Relaxed surfaces of NHf2Cd2 (P-3m1)

Miller indices refer to the conventional cell with roughly a = 3.3 Å, c = 9.6 Å. A slab's termination, or an adsorbate's site, needn't be the most stable one. Unless it was free, the lattice is the bulk crystal's, which may come from another functional.

A (0001) slab (2 Cd, 2 Hf and 1 N atoms), relaxed in RPBE:
5
Lattice="3.2938 0 0 -1.6469 2.8525 0 0 0 22.3845" pbc="T T F"
Cd 0 1.902 7.455
Hf 1.647 0.951 9.956
N 0 0 11.192
Hf 0 1.902 12.429
Cd 1.647 0.951 14.93

A (0001) slab with O added as an adsorbate (8 Cd, 8 Hf, 4 N and 1 O atoms), relaxed in RPBE with the first 12 atoms held:
21
Lattice="6.5877 0 0 -3.2938 5.7051 0 0 0 22.3845" pbc="T T F"
Cd 0 1.902 6.205
Cd 3.294 1.902 6.205
Cd -1.647 4.754 6.205
Cd 1.647 4.754 6.205
Hf 1.647 0.951 8.706
Hf 4.941 0.951 8.706
Hf 0 3.803 8.706
Hf 3.294 3.803 8.706
N 0 0 9.942
N 3.294 0 9.942
N -1.647 2.853 9.942
N 1.647 2.853 9.942
Hf 0.007 1.898 11.196
Hf 3.285 1.898 11.196
Hf -1.648 4.763 11.196
Hf 1.647 4.754 11.172
Cd 1.643 0.953 13.647
Cd 4.937 0.987 13.702
Cd -0.033 3.788 13.702
Cd 3.317 3.79 13.703
O 1.641 4.758 14.761

A (0001) slab with O added as an adsorbate (8 Cd, 8 Hf, 4 N and 1 O atoms), relaxed in RPBE with the first 12 atoms held:
21
Lattice="6.5877 0 0 -3.2938 5.7051 0 0 0 22.3845" pbc="T T F"
Cd 0 1.902 6.205
Cd 3.294 1.902 6.205
Cd -1.647 4.754 6.205
Cd 1.647 4.754 6.205
Hf 1.647 0.951 8.706
Hf 4.941 0.951 8.706
Hf 0 3.803 8.706
Hf 3.294 3.803 8.706
N 0 0 9.942
N 3.294 0 9.942
N -1.647 2.853 9.942
N 1.647 2.853 9.942
Hf 0.019 1.912 11.146
Hf 3.275 1.912 11.146
Hf 1.647 4.733 11.146
Hf -1.647 4.754 11.331
Cd 4.941 0.951 13.563
Cd 1.647 0.95 13.754
Cd 0 3.804 13.753
Cd 3.294 3.804 13.753
O 1.647 2.852 14.886
